Relaxed surfaces of InNb4O5F (P4/mmm)

Miller indices refer to the conventional cell with roughly a = 4.2 Å, c = 8.6 Å. A slab's termination, or an adsorbate's site, needn't be the most stable one. Unless it was free, the lattice is the bulk crystal's, which may come from another functional.

A (001) slab (4 F, 4 In, 16 Nb and 20 O atoms), relaxed in r2SCAN:
44
Lattice="4.168 0 0 0 8.336 0 0 0 31.774" pbc="T T F"
F 2.084 6.463 7.539
In 0 7.91 7.529
O 2.084 0.019 9.542
O 0 2.085 9.549
O 0 6.335 9.518
Nb 2.084 2.118 9.638
O 2.084 4.175 9.57
Nb 2.084 6.215 9.627
O 0 0.007 11.637
Nb 2.084 0.018 11.627
Nb 0 2.089 11.628
Nb 0 6.26 11.642
O 0 4.177 11.653
Nb 2.084 4.165 11.657
Nb 2.084 6.269 13.645
O 2.084 0.009 13.727
O 0 2.09 13.734
Nb 2.084 2.088 13.66
O 2.084 4.176 13.75
O 0 6.261 13.729
In 0 0.011 15.918
F 2.084 2.088 15.896
In 0 4.179 15.856
F 2.084 6.256 15.878
O 2.084 0.008 18.024
O 0 2.093 18.045
O 2.084 4.177 18.047
O 0 6.258 18.04
Nb 2.084 2.101 18.129
Nb 2.084 6.256 18.114
O 0 0.009 20.122
Nb 0 2.092 20.132
O 0 4.175 20.137
Nb 2.084 4.186 20.147
Nb 0 6.257 20.146
Nb 2.084 8.333 20.117
Nb 2.084 2.047 22.147
Nb 2.084 6.286 22.136
O 2.084 0.007 22.204
O 2.084 4.187 22.232
O 0 6.253 22.225
O 0 2.167 22.256
F 2.084 2.295 24.235
In 0 3.742 24.245

A (001) slab (2 F, 2 In, 8 Nb and 10 O atoms), relaxed in r2SCAN with the first 11 atoms held:
22
Lattice="4.168 0 0 0 4.168 0 0 0 29.6212" pbc="T T F"
Nb 2.084 2.084 11.497
O 2.084 0 11.581
O 0 2.084 11.581
In 0 0 13.734
F 2.084 2.084 13.734
O 2.084 0 15.887
O 0 2.084 15.887
Nb 2.084 2.084 15.971
O 0 0 17.983
Nb 2.084 0 17.983
Nb 0 2.084 17.983
O 2.084 0 7.405
O 0 2.084 7.405
Nb 2.084 2.084 7.494
O 0 0 9.5
Nb 2.084 0 9.473
Nb 0 2.084 9.473
Nb 2.084 2.084 19.997
O 2.084 0 20.103
O 0 2.084 20.103
In 0 0 22.105
F 2.084 2.084 22.094
